Relaxed surfaces of NaScTi15O32 (Pmm2)

Miller indices refer to the conventional cell with roughly a = 6.0 Å, b = 15.0 Å, c = 7.8 Å. A slab's termination, or an adsorbate's site, needn't be the most stable one. Unless it was free, the lattice is the bulk crystal's, which may come from another functional.

A (001) slab (2 Na, 64 O, 2 Sc and 30 Ti atoms), relaxed in r2SCAN with the first 33 atoms held:
98
Lattice="6.0091 0 0 0 14.9503 0 0 0 29.0424" pbc="T T F"
O 1.501 3.796 11.746
O 4.508 3.796 11.746
O 1.501 7.475 11.702
O 4.508 7.475 11.702
O 1.501 11.154 11.746
O 4.508 11.154 11.746
O 1.574 0 11.969
O 4.435 0 11.969
Na 0 0 13.784
O 0 1.73 15.345
O 0 5.585 15.264
O 3.005 5.603 15.259
O 3.005 9.348 15.259
O 0 9.365 15.264
O 0 13.22 15.345
O 3.005 1.826 15.369
O 3.005 13.124 15.369
Ti 1.505 5.608 16.284
Ti 4.504 5.608 16.284
Ti 1.505 9.342 16.284
Ti 4.504 9.342 16.284
Ti 1.511 1.861 16.414
Ti 4.499 1.861 16.414
Ti 1.511 13.089 16.414
Ti 4.499 13.089 16.414
O 1.518 3.749 16.909
O 4.491 3.749 16.909
O 1.503 7.475 16.872
O 4.506 7.475 16.872
O 1.518 11.201 16.909
O 4.491 11.201 16.909
O 1.534 0 17.003
O 4.475 0 17.003
O 0 1.825 7.536
O 3.005 1.858 7.547
O 0 5.586 7.459
O 3.005 5.605 7.453
O 3.005 9.345 7.453
O 0 9.364 7.459
O 0 13.125 7.536
O 3.005 13.093 7.547
Ti 1.506 5.601 8.476
Ti 4.504 5.601 8.476
Ti 1.506 9.349 8.476
Ti 4.504 9.349 8.476
Ti 1.5 1.854 8.564
Ti 4.509 1.854 8.564
Ti 1.5 13.096 8.564
Ti 4.509 13.096 8.564
O 1.522 3.753 9.109
O 4.487 3.753 9.109
O 1.503 7.475 9.068
O 4.507 7.475 9.068
O 1.522 11.198 9.109
O 4.487 11.198 9.109
O 1.53 0 9.184
O 4.479 0 9.184
O 0 1.961 10.127
O 0 5.625 10.075
O 3.005 5.622 10.083
O 0 9.325 10.075
O 3.005 9.328 10.083
O 0 12.989 10.127
O 3.005 1.883 10.2
O 3.005 13.068 10.2
Sc 0 0 10.716
Ti 0 3.774 10.698
Ti 3.005 3.751 10.707
Ti 0 7.475 10.664
Ti 3.005 7.475 10.664
Ti 0 11.177 10.698
Ti 3.005 11.2 10.707
Ti 3.005 0 10.891
O 0 1.961 17.948
O 0 5.622 17.896
O 3.005 5.617 17.906
O 0 9.328 17.896
O 3.005 9.333 17.906
O 0 12.989 17.948
O 3.005 1.878 18.02
O 3.005 13.072 18.02
Sc 0 0 18.504
Ti 0 3.787 18.512
Ti 3.005 3.771 18.525
Ti 0 7.475 18.479
Ti 3.005 7.475 18.48
Ti 0 11.163 18.512
Ti 3.005 11.179 18.525
Ti 3.005 0 18.71
O 1.501 7.475 19.512
O 4.508 7.475 19.512
O 1.501 3.781 19.559
O 4.508 3.781 19.559
O 1.501 11.169 19.559
O 4.508 11.169 19.559
O 1.568 0 19.791
O 4.441 0 19.791
Na 0 0 21.429

A (001) slab (2 Na, 64 O, 2 Sc and 30 Ti atoms), relaxed in r2SCAN with the first 33 atoms held:
98
Lattice="6.0091 0 0 0 14.9503 0 0 0 28.7026" pbc="T T F"
O 0 5.624 11.547
O 0 9.326 11.547
O 0 1.963 11.602
O 3.005 5.621 11.554
O 3.005 9.329 11.554
O 0 12.988 11.602
O 3.005 1.889 11.667
O 3.005 13.061 11.667
Sc 0 0 12.22
Ti 0 3.785 12.191
Ti 3.005 3.768 12.202
Ti 0 7.475 12.155
Ti 3.005 7.475 12.156
Ti 0 11.166 12.191
Ti 3.005 11.183 12.202
Ti 3.005 0 12.391
O 1.501 3.796 13.22
O 4.508 3.796 13.22
O 1.501 7.475 13.177
O 4.508 7.475 13.177
O 1.501 11.154 13.22
O 4.508 11.154 13.22
O 1.574 0 13.444
O 4.435 0 13.444
Na 0 0 15.259
O 0 5.585 16.738
O 3.005 5.603 16.734
O 3.005 9.348 16.734
O 0 9.365 16.738
O 0 1.73 16.82
O 3.005 1.826 16.844
O 3.005 13.124 16.844
O 0 13.22 16.82
Na 0 0 7.646
O 0 5.579 8.929
O 3.005 5.597 8.924
O 0 9.372 8.929
O 3.005 9.353 8.924
O 0 1.755 9
O 3.005 1.81 9.025
O 3.005 13.14 9.025
O 0 13.195 9
Ti 1.505 5.612 9.96
Ti 4.504 5.612 9.96
Ti 1.505 9.338 9.96
Ti 4.504 9.338 9.96
Ti 1.514 1.87 10.1
Ti 4.495 1.87 10.1
Ti 1.514 13.081 10.1
Ti 4.495 13.081 10.1
O 1.503 7.475 10.522
O 4.506 7.475 10.522
O 1.523 0 10.642
O 4.487 0 10.642
O 1.52 3.746 10.562
O 4.489 3.746 10.562
O 1.52 11.204 10.562
O 4.489 11.204 10.562
Ti 1.504 5.601 17.777
Ti 4.505 5.601 17.777
Ti 1.504 9.349 17.777
Ti 4.505 9.349 17.777
Ti 1.51 1.842 17.914
Ti 4.499 1.842 17.914
Ti 1.51 13.108 17.914
Ti 4.499 13.108 17.914
O 1.503 7.475 18.345
O 4.506 7.475 18.345
O 1.51 3.75 18.382
O 4.499 3.75 18.382
O 1.51 11.2 18.382
O 4.499 11.2 18.382
O 1.517 0 18.476
O 4.492 0 18.476
O 0 1.955 19.427
O 0 5.626 19.352
O 3.005 5.623 19.356
O 0 9.324 19.352
O 3.005 9.327 19.356
O 0 12.995 19.427
O 3.005 1.905 19.46
O 3.005 13.046 19.46
Ti 0 3.774 20.009
Ti 3.005 3.765 20.016
Ti 0 7.475 19.965
Ti 3.005 7.475 19.965
Ti 0 11.177 20.009
Ti 3.005 11.186 20.016
Sc 0 0 20.196
Ti 3.005 0 20.201
O 1.503 3.815 21.028
O 4.506 3.815 21.028
O 1.502 7.475 20.983
O 4.507 7.475 20.983
O 1.503 11.135 21.028
O 4.506 11.135 21.028
O 1.623 0 21.257
O 4.386 0 21.257
